Relaxed structures: Fm-3m ThN(110) on P213 CoSi(110)

3 cells of ThN(110) on 2 of CoSi(110), with [1-1-2] along [1-10]; the film is strained by −2.1% and −2.1% in the plane and +2.1% along its normal. The learned potential PET-MAD placed the film on the substrate, for up to three pairs of terminations. DFT then relaxed up to 6 Å on each side of the interface, with the rest of the substrate held and the rest of the film rigid, and the same atoms of each slab alone.

The interface (32 Co, 21 N, 32 Si and 21 Th atoms), relaxed in r2SCAN+rVV10:
106
Lattice="0 6.1884 0 -8.7518 0 0 0 0 38.4" pbc="T T F"
Si -6.101 6.063 6.867
Si -1.725 6.063 6.867
Si -7.012 3.649 7.425
Si -2.636 3.649 7.425
Co -8.267 5.526 7.441
Co -3.891 5.526 7.441
Co -4.862 3.165 8.083
Co -0.487 3.165 8.083
Co -7.006 1.526 8.255
Co -2.63 1.526 8.255
Si -4.778 1.011 8.76
Si -0.402 1.011 8.76
Co -6.1 5.308 9.001
Co -1.724 5.308 9.001
Si -8.342 4.651 9.512
Si -3.966 4.651 9.512
Si -6.157 3.07 9.876
Si -1.781 3.07 9.876
Si -6.975 0.593 10.448
Si -2.599 0.593 10.448
Co -8.286 2.43 10.473
Co -3.91 2.43 10.473
Co -4.842 0.003 11.121
Co -0.467 0.003 11.121
Co -7.025 4.641 11.369
Co -2.65 4.641 11.369
Co -6.1 2.203 12.007
Co -1.725 2.203 12.007
Si -4.786 4.063 11.995
Si -0.41 4.063 11.995
Si -8.342 1.547 12.572
Si -3.966 1.547 12.572
Si -6.154 0 12.959
Si -1.778 0 12.959
Co -3.918 5.543 13.549
Si -6.978 3.674 13.559
Si -2.603 3.67 13.557
Co -8.289 5.543 13.551
Co -4.846 3.098 14.162
Co -0.445 3.096 14.187
Co -2.648 1.542 14.442
Co -7.031 1.551 14.453
Si -4.803 0.967 15.086
Si -0.398 0.974 15.114
Co -6.103 5.313 15.11
Co -1.715 5.299 15.097
Si -8.326 4.655 15.678
Si -3.994 4.66 15.661
Si -1.775 3.089 16.019
Si -6.163 3.108 16.066
Co -3.949 2.448 16.533
Si -2.587 0.541 16.71
Co -8.256 2.422 16.661
Si -6.938 0.556 16.794
Co -0.457 0.015 17.309
Co -4.805 0.035 17.391
Co -7.068 4.593 17.527
Co -2.725 4.576 17.469
Co -1.648 2.205 18.052
Si -0.505 4.123 18.095
Co -6.065 2.22 18.244
Si -4.83 4.109 18.233
Si -3.722 1.71 18.586
Si -8.417 1.319 18.904
Th -2.217 5.521 20.207
Th -7.71 3.716 20.519
N -0.2 1.42 20.628
Th -5.31 1.242 20.787
N -3.378 3.812 21.122
N -6.486 5.511 21.217
Th -2.027 2.47 22.322
N -3.598 0.511 22.392
N -0.569 4.497 22.35
N -6.467 2.514 22.542
Th -8.018 0.405 22.634
Th -4.932 4.52 22.676
N -3.414 3.421 24.319
Th -4.982 1.441 24.443
N -0.699 1.508 24.361
Th -7.918 3.515 24.405
N -6.49 5.598 24.408
Th -2.073 5.572 24.376
Th -7.915 0.415 26.26
N -3.539 0.415 26.26
N -6.456 2.478 26.26
Th -2.08 2.478 26.26
Th -4.997 4.54 26.26
N -0.622 4.54 26.26
Th -4.999 1.449 28.058
N -0.619 1.446 28.058
Th -7.916 3.512 28.058
N -3.536 3.509 28.058
N -6.453 5.571 28.058
Th -2.081 5.574 28.058
Th -7.92 0.408 29.929
Th -2.085 2.47 29.929
Th -5.002 4.533 29.929
N -3.537 0.419 30.064
N -6.455 2.482 30.064
N -0.62 4.545 30.064
N -0.501 1.613 31.435
N -3.418 3.676 31.435
N -6.336 5.739 31.435
Th -5.048 1.385 31.727
Th -7.965 3.448 31.727
Th -2.13 5.511 31.727

The strained slab of Fm-3m ThN(110) alone (21 N and 21 Th atoms), relaxed in r2SCAN+rVV10:
42
Lattice="0 6.1884 0 -8.7518 0 0 0 0 24" pbc="T T F"
Th -5.039 1.512 6.396
Th -7.956 3.575 6.396
Th -2.122 5.638 6.396
N -0.487 1.773 6.744
N -3.404 3.836 6.744
N -6.322 5.899 6.744
N -3.529 0.547 8.072
N -6.446 2.61 8.072
N -0.611 4.673 8.072
Th -7.914 0.545 8.316
Th -2.079 2.608 8.316
Th -4.996 4.671 8.316
N -0.615 1.582 10.147
N -3.532 3.644 10.147
N -6.449 5.707 10.147
Th -4.989 1.59 10.159
Th -7.906 3.653 10.159
Th -2.071 5.716 10.159
Th -7.902 0.563 12.007
N -3.526 0.563 12.007
N -6.443 2.626 12.007
Th -2.067 2.626 12.007
Th -4.985 4.689 12.007
N -0.609 4.689 12.007
Th -4.986 1.597 13.806
N -0.606 1.594 13.806
Th -7.903 3.66 13.806
N -3.523 3.657 13.806
N -6.44 5.72 13.806
Th -2.068 5.723 13.806
Th -7.907 0.556 15.676
Th -2.072 2.619 15.676
Th -4.989 4.681 15.676
N -3.524 0.567 15.811
N -6.442 2.63 15.811
N -0.607 4.693 15.811
N -0.488 1.761 17.182
N -3.405 3.824 17.182
N -6.323 5.887 17.182
Th -5.035 1.533 17.474
Th -7.952 3.596 17.474
Th -2.118 5.659 17.474
